Relaxed structures from a DFT study of the gas-phase protolysis Ru(C2H5)Cp(CO)2 + N2H4 → Ru(NH2NH)Cp(CO)2 + C2H6

They can include metastable forms and fragments. Learned potentials proposed many of the starting structures.

A free molecule (7 C, 8 H, 2 N, 2 O and 1 Ru atoms, singlet), relaxed in ωB97X-D3(BJ):
20
pbc="F F F"
Ru -0.415 -0.255 -0.323
C -1.507 -0.023 1.64
H -2.498 -0.441 1.816
C -0.251 -0.684 1.896
H -0.12 -1.684 2.307
C 0.787 0.223 1.566
H 1.852 -0.003 1.605
C 0.206 1.418 1.059
H 0.743 2.311 0.74
C -1.227 1.266 1.127
H -1.963 2.016 0.841
C -1.279 -1.801 -0.924
O -1.829 -2.746 -1.265
C -0.823 0.638 -1.904
O -1.096 1.217 -2.857
N 1.361 -0.983 -1.075
H 1.218 -1.609 -1.858
N 2.285 -0.014 -1.552
H 1.839 0.727 -2.088
H 2.719 0.427 -0.75
